Relaxed structures: Cmce BaSiN2(010) on C2/c Ta2O5(100)

2 cells of BaSiN2(010) on 3 of Ta2O5(100), with [100] along [001]; the film is strained by −1.6% and −4.2% in the plane and +3.2% along its normal. The learned potential PET-MAD placed the film on the substrate, for up to three pairs of terminations. DFT then relaxed up to 6 Å on each side of the interface, with the rest of the substrate held and the rest of the film rigid, and the same atoms of each slab alone.

The interface (32 Ba, 64 N, 90 O, 32 Si and 36 Ta atoms), relaxed in r2SCAN+rVV10:
254
Lattice="0 5.5109 0 -14.5134 0 0 0 0 56" pbc="T T F"
O -9.824 2.388 7.101
O -4.986 2.388 7.101
O -0.148 2.388 7.101
O -14.376 5.141 7.103
O -9.538 5.141 7.103
O -4.7 5.141 7.103
Ta -10.759 0.892 7.909
Ta -5.921 0.892 7.909
Ta -1.083 0.892 7.909
O -12.244 2.119 7.916
O -7.406 2.119 7.916
O -2.568 2.119 7.916
Ta -13.44 3.646 7.91
Ta -8.602 3.646 7.91
Ta -3.764 3.646 7.91
O -11.958 4.876 7.915
O -7.12 4.876 7.915
O -2.282 4.876 7.915
O -10.171 0.986 9.704
O -5.333 0.986 9.704
O -0.495 0.986 9.704
O -14.022 3.737 9.706
O -9.184 3.737 9.706
O -4.346 3.737 9.706
O -12.374 0.108 11.044
O -7.536 0.108 11.044
O -2.699 0.108 11.044
O -11.815 2.864 11.043
O -6.977 2.864 11.043
O -2.139 2.864 11.043
Ta -10.869 1.339 11.438
Ta -6.031 1.339 11.438
Ta -1.193 1.339 11.438
Ta -13.318 4.095 11.438
Ta -8.48 4.095 11.438
Ta -3.643 4.095 11.438
O -14.166 2.291 12.252
O -9.328 2.291 12.252
O -4.49 2.291 12.252
O -10.023 5.046 12.252
O -5.186 5.046 12.252
O -0.348 5.046 12.252
O -11.747 1.221 13.357
O -6.909 1.221 13.357
O -2.071 1.221 13.357
O -12.442 3.976 13.357
O -7.604 3.976 13.357
O -2.767 3.976 13.357
Ta -13.282 2.188 14.174
Ta -8.444 2.188 14.174
Ta -3.607 2.188 14.174
Ta -10.907 4.943 14.174
Ta -6.069 4.943 14.174
Ta -1.231 4.943 14.174
O -14.24 0.659 14.559
O -9.402 0.659 14.559
O -4.565 0.659 14.559
O -9.949 3.414 14.559
O -5.111 3.414 14.559
O -0.273 3.414 14.559
O -12.554 2.548 15.904
O -7.716 2.548 15.904
O -2.879 2.548 15.904
O -11.635 5.304 15.904
O -6.797 5.304 15.904
O -1.959 5.304 15.904
O -9.949 1.682 17.25
O -5.111 1.682 17.25
O -0.273 1.682 17.25
O -14.24 4.437 17.25
O -9.402 4.437 17.25
O -4.565 4.437 17.25
Ta -10.907 0.153 17.635
Ta -6.069 0.153 17.635
Ta -1.231 0.153 17.635
Ta -13.282 2.908 17.635
Ta -8.444 2.908 17.635
Ta -3.607 2.908 17.635
O -12.442 1.12 18.452
O -7.604 1.12 18.452
O -2.767 1.12 18.452
O -11.747 3.876 18.452
O -6.909 3.876 18.452
O -2.071 3.876 18.452
O -10.02 0.055 19.552
O -5.193 0.077 19.561
O -0.347 0.067 19.591
O -14.167 2.822 19.591
O -9.32 2.832 19.561
O -4.493 2.81 19.552
Ta -8.467 1.009 20.301
Ta -6.046 3.764 20.301
Ta -13.316 1.036 20.381
Ta -3.641 1.03 20.367
Ta -10.872 3.786 20.367
Ta -1.197 3.792 20.381
O -6.979 2.243 20.781
O -11.824 2.264 20.766
O -2.154 2.258 20.762
O -12.36 5.014 20.762
O -7.535 4.999 20.781
O -2.689 5.019 20.766
O -9.337 1.4 21.994
O -5.177 4.155 21.994
O -13.91 1.292 22.227
O -4.291 1.377 22.176
O -0.604 4.048 22.227
O -10.223 4.133 22.177
O -7.045 0.422 23.548
O -7.47 3.179 23.549
Ta -8.557 1.549 23.66
Ta -5.957 4.304 23.66
O -2.438 0.072 23.959
Ta -13.357 1.41 24.006
Ta -3.867 1.44 23.988
O -12.077 2.829 23.959
Ta -10.648 4.196 23.988
Ta -1.158 4.165 24.006
O -11.995 0.045 24.274
O -2.519 2.799 24.274
O -9.386 0.051 24.585
O -5.128 2.806 24.585
O -0.017 2.696 24.832
O -9.633 2.755 24.784
O -14.498 5.451 24.831
O -4.881 5.51 24.784
Ba -1.416 1.364 27.09
Ba -13.106 4.121 27.091
Ba -8.751 1.346 27.213
Ba -5.772 4.102 27.213
N -13.421 1.344 28.1
N -6.151 1.347 28.131
N -10.909 2.735 28.098
N -3.625 2.725 28.081
N -8.372 4.101 28.131
N -1.102 4.098 28.1
N -10.898 5.481 28.084
N -3.614 5.489 28.101
Si -11.737 1.349 28.601
Si -4.462 1.351 28.614
Si -10.061 4.105 28.615
Si -2.786 4.103 28.601
Si -13.763 1.341 29.833
Si -0.76 4.096 29.833
Si -6.495 1.349 29.853
Si -8.028 4.104 29.853
N -12.087 1.34 30.349
N -2.436 4.093 30.349
N -4.815 1.355 30.368
N -9.708 4.107 30.369
N -7.263 2.725 30.509
N -0.005 2.718 30.49
N -7.26 5.481 30.507
N -0.005 5.473 30.487
Ba -9.582 1.344 31.19
Ba -2.315 1.339 31.175
Ba -12.208 4.1 31.174
Ba -4.942 4.105 31.189
Ba -13.181 1.352 33.092
Ba -5.925 1.352 33.092
Ba -8.598 4.092 33.092
Ba -1.341 4.092 33.092
N -10.888 2.722 33.855
N -3.631 2.722 33.855
N -10.891 5.478 33.854
N -3.634 5.478 33.854
N -8.418 1.344 33.953
N -1.161 1.344 33.953
N -13.361 4.091 33.952
N -6.104 4.091 33.952
Si -10.101 1.343 34.477
Si -2.845 1.343 34.477
Si -11.678 4.1 34.476
Si -4.422 4.1 34.476
Si -8.049 1.344 35.681
Si -0.792 1.344 35.681
Si -13.73 4.098 35.682
Si -6.473 4.098 35.682
N -9.732 1.34 36.206
N -2.475 1.34 36.206
N -12.047 4.1 36.205
N -4.79 4.1 36.205
N -7.261 2.722 36.306
N -0.005 2.722 36.306
N -7.261 5.477 36.303
N -0.004 5.477 36.303
Ba -12.227 1.337 37.067
Ba -4.97 1.337 37.067
Ba -9.553 4.112 37.066
Ba -2.296 4.112 37.066
Ba -8.598 1.336 38.961
Ba -1.341 1.336 38.961
Ba -13.181 4.107 38.961
Ba -5.925 4.107 38.961
N -10.891 2.722 39.724
N -3.634 2.722 39.724
N -10.888 5.478 39.724
N -3.631 5.478 39.724
N -13.361 1.336 39.821
N -6.104 1.336 39.821
N -8.418 4.099 39.822
N -1.161 4.099 39.822
Si -11.678 1.344 40.345
Si -4.422 1.344 40.345
Si -10.101 4.099 40.347
Si -2.845 4.099 40.347
Si -13.73 1.343 41.551
Si -6.473 1.343 41.551
Si -8.049 4.1 41.551
Si -0.792 4.1 41.551
N -12.047 1.345 42.074
N -4.79 1.345 42.074
N -9.732 4.096 42.075
N -2.475 4.096 42.075
N -7.261 2.721 42.172
N -0.004 2.721 42.172
N -7.261 5.477 42.175
N -0.005 5.477 42.175
Ba -9.553 1.357 42.935
Ba -2.296 1.357 42.935
Ba -12.227 4.092 42.936
Ba -4.97 4.092 42.936
Ba -13.192 1.344 44.83
Ba -5.935 1.344 44.83
Ba -8.579 4.104 44.83
Ba -1.322 4.104 44.83
N -10.886 2.722 45.537
N -3.629 2.722 45.537
N -10.885 5.478 45.54
N -3.628 5.478 45.54
N -8.429 1.345 45.694
N -1.173 1.345 45.694
N -13.34 4.099 45.694
N -6.084 4.099 45.694
Si -10.114 1.345 46.189
Si -2.858 1.345 46.189
Si -11.655 4.1 46.188
Si -4.398 4.1 46.188
Si -8.086 1.345 47.434
Si -0.829 1.345 47.434
Si -13.684 4.099 47.434
Si -6.427 4.099 47.434
N -9.786 1.344 47.932
N -2.529 1.344 47.932
N -11.985 4.097 47.931
N -4.728 4.097 47.931
N -7.258 2.722 48.002
N -0.001 2.722 48.002
N -7.257 5.476 47.999
N 0 5.476 47.999
Ba -12.348 1.344 48.835
Ba -5.091 1.344 48.835
Ba -9.418 4.098 48.842
Ba -2.161 4.098 48.842

The strained slab of Cmce BaSiN2(010) alone (32 Ba, 64 N and 32 Si atoms), relaxed in r2SCAN+rVV10:
128
Lattice="0 5.5109 0 -14.5134 0 0 0 0 35.84" pbc="T T F"
Ba -8.721 1.353 7.177
Ba -1.464 1.353 7.176
Ba -13.066 4.109 7.176
Ba -5.809 4.109 7.176
N -10.895 2.731 7.936
N -3.638 2.731 7.936
N -10.893 5.487 7.938
N -3.636 5.487 7.937
N -13.411 1.353 7.994
N -6.154 1.353 7.994
N -8.376 4.106 7.994
N -1.119 4.106 7.994
Si -11.722 1.353 8.494
Si -4.465 1.353 8.494
Si -10.066 4.108 8.494
Si -2.809 4.108 8.494
Si -13.746 1.352 9.736
Si -6.489 1.352 9.736
Si -8.042 4.106 9.736
Si -0.785 4.106 9.736
N -12.066 1.353 10.235
N -4.809 1.353 10.235
N -9.722 4.107 10.235
N -2.465 4.107 10.235
N -7.267 2.729 10.37
N -0.01 2.728 10.37
N -7.265 5.484 10.367
N -0.008 5.484 10.367
Ba -9.569 1.348 11.105
Ba -2.313 1.348 11.105
Ba -12.219 4.109 11.105
Ba -4.962 4.109 11.105
Ba -13.187 1.358 12.999
Ba -5.93 1.358 12.999
Ba -8.604 4.098 12.999
Ba -1.347 4.098 12.999
N -10.893 2.729 13.762
N -3.637 2.729 13.762
N -10.897 5.484 13.761
N -3.64 5.484 13.761
N -8.424 1.35 13.86
N -1.167 1.35 13.86
N -13.367 4.098 13.859
N -6.11 4.098 13.859
Si -10.107 1.35 14.385
Si -2.85 1.35 14.385
Si -11.684 4.106 14.383
Si -4.427 4.106 14.383
Si -8.055 1.351 15.589
Si -0.798 1.351 15.589
Si -13.736 4.105 15.589
Si -6.479 4.105 15.589
N -9.737 1.347 16.113
N -2.48 1.347 16.113
N -12.053 4.107 16.112
N -4.796 4.107 16.112
N -7.267 2.728 16.213
N -0.01 2.728 16.213
N -7.266 5.483 16.21
N -0.009 5.483 16.21
Ba -12.232 1.343 16.974
Ba -4.976 1.343 16.974
Ba -9.558 4.119 16.973
Ba -2.302 4.119 16.973
Ba -8.604 1.343 18.869
Ba -1.347 1.343 18.869
Ba -13.187 4.114 18.868
Ba -5.93 4.114 18.868
N -10.897 2.729 19.631
N -3.64 2.729 19.631
N -10.893 5.484 19.631
N -3.637 5.484 19.631
N -13.367 1.342 19.728
N -6.11 1.342 19.728
N -8.424 4.106 19.73
N -1.167 4.106 19.73
Si -11.684 1.351 20.252
Si -4.427 1.351 20.252
Si -10.107 4.105 20.254
Si -2.85 4.105 20.254
Si -13.736 1.349 21.458
Si -6.479 1.349 21.458
Si -8.055 4.106 21.458
Si -0.798 4.106 21.458
N -12.053 1.351 21.981
N -4.796 1.351 21.981
N -9.737 4.102 21.983
N -2.48 4.102 21.983
N -7.266 2.728 22.079
N -0.009 2.728 22.079
N -7.267 5.483 22.082
N -0.01 5.483 22.082
Ba -9.558 1.363 22.843
Ba -2.302 1.363 22.843
Ba -12.232 4.098 22.843
Ba -4.976 4.098 22.843
Ba -13.197 1.35 24.737
Ba -5.941 1.35 24.737
Ba -8.585 4.111 24.737
Ba -1.328 4.111 24.737
N -10.892 2.728 25.444
N -3.635 2.728 25.444
N -10.89 5.484 25.447
N -3.634 5.484 25.447
N -8.435 1.351 25.602
N -1.178 1.351 25.602
N -13.346 4.106 25.601
N -6.089 4.106 25.601
Si -10.12 1.352 26.096
Si -2.863 1.352 26.096
Si -11.66 4.106 26.096
Si -4.404 4.106 26.096
Si -8.092 1.351 27.341
Si -0.835 1.351 27.341
Si -13.69 4.105 27.341
Si -6.433 4.105 27.341
N -9.791 1.35 27.839
N -2.534 1.35 27.839
N -11.991 4.103 27.838
N -4.734 4.103 27.838
N -7.263 2.728 27.909
N -0.006 2.728 27.909
N -7.263 5.483 27.906
N -0.006 5.483 27.906
Ba -12.353 1.35 28.742
Ba -5.096 1.35 28.742
Ba -9.423 4.104 28.749
Ba -2.167 4.104 28.749
